Relaxed structures from a DFT study of CH3N adsorbed on Si-terminated TiSi(210) (axes b < c < a)

They can include metastable forms and reference structures, such as a clean host or a free molecule. Learned potentials proposed many of the starting structures, and made any amorphous part.

A slab (CH3NSi32Ti32), relaxed in rev-vdW-DF2 with the first 36 atoms held:
69
Lattice="10.9641 0 0 -4.5495 8.8918 0 0 0 25" pbc="T T F"
Si -0.157 1.901 6
Si 4.657 3.206 6
Si -2.432 6.347 6
Si 2.382 7.652 6
Ti 2.087 3.151 6.142
Ti 6.984 4.295 6.142
Ti -0.188 7.597 6.142
Ti 4.709 8.741 6.142
Ti 1.447 0.019 6.636
Ti 6.344 1.162 6.636
Ti -0.828 4.465 6.636
Ti 4.069 5.608 6.636
Si 3.774 1.107 6.778
Si 8.588 2.413 6.778
Si 1.499 5.553 6.778
Si 6.313 6.859 6.778
Si 8.401 0.67 8.426
Si 2.251 1.975 8.426
Si 6.126 5.116 8.426
Si -0.024 6.421 8.426
Ti -0.319 1.92 8.568
Ti 4.578 3.064 8.568
Ti -2.594 6.366 8.568
Ti 2.303 7.51 8.568
Ti 7.73 3.234 9.062
Ti 1.663 4.377 9.062
Ti 5.455 7.68 9.062
Ti -0.612 8.823 9.062
Si 6.182 1.181 9.204
Si -0.907 4.322 9.204
Si 3.907 5.627 9.204
Si -3.182 8.768 9.204
Si -0.155 0.744 10.852
Si 3.72 3.885 10.852
Si -2.43 5.19 10.852
Si 1.445 8.331 10.852
Ti 8.234 0.709 11.031
Ti 2.176 1.818 11.035
Ti 5.954 5.14 11.034
Ti -0.105 6.27 11.046
Ti 5.316 1.998 11.51
Ti -0.759 3.137 11.527
Ti 3.047 6.44 11.505
Ti -3.017 7.576 11.502
Si 7.613 3.14 11.64
Si 1.515 4.347 11.626
Si 5.35 7.583 11.606
Si -0.758 8.79 11.627
Ti -2.529 5.117 13.339
Ti -0.291 0.683 13.402
Ti 3.606 3.915 13.352
Si 3.853 8.299 13.406
Ti 1.294 8.355 13.353
Si 1.337 2.744 13.483
Si 6.174 3.917 13.538
Si -0.987 7.182 13.534
Ti 2.937 0.84 13.766
Ti 7.912 1.894 13.814
Ti 0.691 5.308 13.775
Ti 5.592 6.354 13.751
Si 5.249 1.827 14.193
Si -0.904 3.364 14.221
Si 2.977 6.264 14.202
Si -3.239 7.678 14.184
N 9.631 1.774 14.923
C 9.744 1.404 16.341
H 9.331 0.394 16.498
H -0.166 1.396 16.664
H 9.193 2.112 16.984

A slab (CH3NSi32Ti32), relaxed in rev-vdW-DF2 with the first 36 atoms held:
69
Lattice="10.9641 0 0 -4.5495 8.8918 0 0 0 25" pbc="T T F"
Si -0.157 1.901 6
Si 4.657 3.206 6
Si -2.432 6.347 6
Si 2.382 7.652 6
Ti 2.087 3.151 6.142
Ti 6.984 4.295 6.142
Ti -0.188 7.597 6.142
Ti 4.709 8.741 6.142
Ti 1.447 0.019 6.636
Ti 6.344 1.162 6.636
Ti -0.828 4.465 6.636
Ti 4.069 5.608 6.636
Si 3.774 1.107 6.778
Si 8.588 2.413 6.778
Si 1.499 5.553 6.778
Si 6.313 6.859 6.778
Si 8.401 0.67 8.426
Si 2.251 1.975 8.426
Si 6.126 5.116 8.426
Si -0.024 6.421 8.426
Ti -0.319 1.92 8.568
Ti 4.578 3.064 8.568
Ti -2.594 6.366 8.568
Ti 2.303 7.51 8.568
Ti 7.73 3.234 9.062
Ti 1.663 4.377 9.062
Ti 5.455 7.68 9.062
Ti -0.612 8.823 9.062
Si 6.182 1.181 9.204
Si -0.907 4.322 9.204
Si 3.907 5.627 9.204
Si -3.182 8.768 9.204
Si -0.155 0.744 10.852
Si 3.72 3.885 10.852
Si -2.43 5.19 10.852
Si 1.445 8.331 10.852
Ti 8.231 0.691 11.043
Ti 2.188 1.816 11.035
Ti 5.954 5.145 11.031
Ti -0.105 6.268 11.034
Ti 5.313 1.99 11.522
Ti -0.751 3.147 11.502
Ti 3.037 6.454 11.506
Ti -3.021 7.593 11.513
Si 7.62 3.13 11.624
Si 1.521 4.351 11.603
Si 5.343 7.58 11.627
Si -0.754 8.78 11.64
Ti -2.48 5.085 13.349
Ti 1.322 8.295 13.343
Ti -0.23 0.611 13.35
Si 1.224 2.717 13.398
Ti 3.575 3.832 13.418
Si 6.208 3.921 13.468
Si -0.971 7.16 13.54
Si 3.901 8.338 13.531
Ti 2.957 0.858 13.816
Ti 7.919 1.901 13.772
Ti 0.668 5.265 13.752
Ti 5.601 6.334 13.763
Si 5.417 1.734 14.216
Si -0.937 3.201 14.2
Si 2.98 6.232 14.191
Si -3.216 7.62 14.189
N 3.883 2.389 14.883
H 2.701 0.928 15.947
C 3.262 1.915 16.103
H 2.507 2.622 16.474
H 3.996 1.681 16.891

A slab (CH3NSi32Ti32), relaxed in rev-vdW-DF2 with the first 36 atoms held:
69
Lattice="10.9641 0 0 -4.5495 8.8918 0 0 0 25" pbc="T T F"
Si -0.157 1.901 6
Si 4.657 3.206 6
Si -2.432 6.347 6
Si 2.382 7.652 6
Ti 2.087 3.151 6.142
Ti 6.984 4.295 6.142
Ti -0.188 7.597 6.142
Ti 4.709 8.741 6.142
Ti 1.447 0.019 6.636
Ti 6.344 1.162 6.636
Ti -0.828 4.465 6.636
Ti 4.069 5.608 6.636
Si 3.774 1.107 6.778
Si 8.588 2.413 6.778
Si 1.499 5.553 6.778
Si 6.313 6.859 6.778
Si 8.401 0.67 8.426
Si 2.251 1.975 8.426
Si 6.126 5.116 8.426
Si -0.024 6.421 8.426
Ti -0.319 1.92 8.568
Ti 4.578 3.064 8.568
Ti -2.594 6.366 8.568
Ti 2.303 7.51 8.568
Ti 7.73 3.234 9.062
Ti 1.663 4.377 9.062
Ti 5.455 7.68 9.062
Ti -0.612 8.823 9.062
Si 6.182 1.181 9.204
Si -0.907 4.322 9.204
Si 3.907 5.627 9.204
Si -3.182 8.768 9.204
Si -0.155 0.744 10.852
Si 3.72 3.885 10.852
Si -2.43 5.19 10.852
Si 1.445 8.331 10.852
Ti 8.229 0.693 11.035
Ti 2.17 1.821 11.034
Ti 5.949 5.138 11.031
Ti -0.101 6.272 11.043
Ti 5.316 1.997 11.492
Ti -0.747 3.141 11.509
Ti 3.056 6.439 11.528
Ti -3.021 7.591 11.506
Si 7.633 3.124 11.605
Si 1.518 4.345 11.62
Si 5.36 7.577 11.631
Si -0.761 8.796 11.619
Ti -2.47 5.075 13.349
Ti -0.211 0.643 13.353
Si 6.221 3.884 13.415
Ti 3.605 4.008 13.397
Ti 1.29 8.421 13.364
Si 3.891 8.396 13.443
Si 1.313 2.747 13.53
Si -0.985 7.197 13.531
Ti 0.566 5.247 13.734
Ti 2.925 0.832 13.758
Ti 7.852 1.901 13.774
Ti 5.534 6.308 13.808
Si 5.22 1.875 14.185
Si -0.956 3.166 14.191
Si 2.777 6.366 14.189
Si -3.239 7.628 14.184
N 4.128 5.498 14.982
C 4.134 5.067 16.385
H 4.963 4.36 16.552
H 3.192 4.561 16.657
H 4.269 5.929 17.06
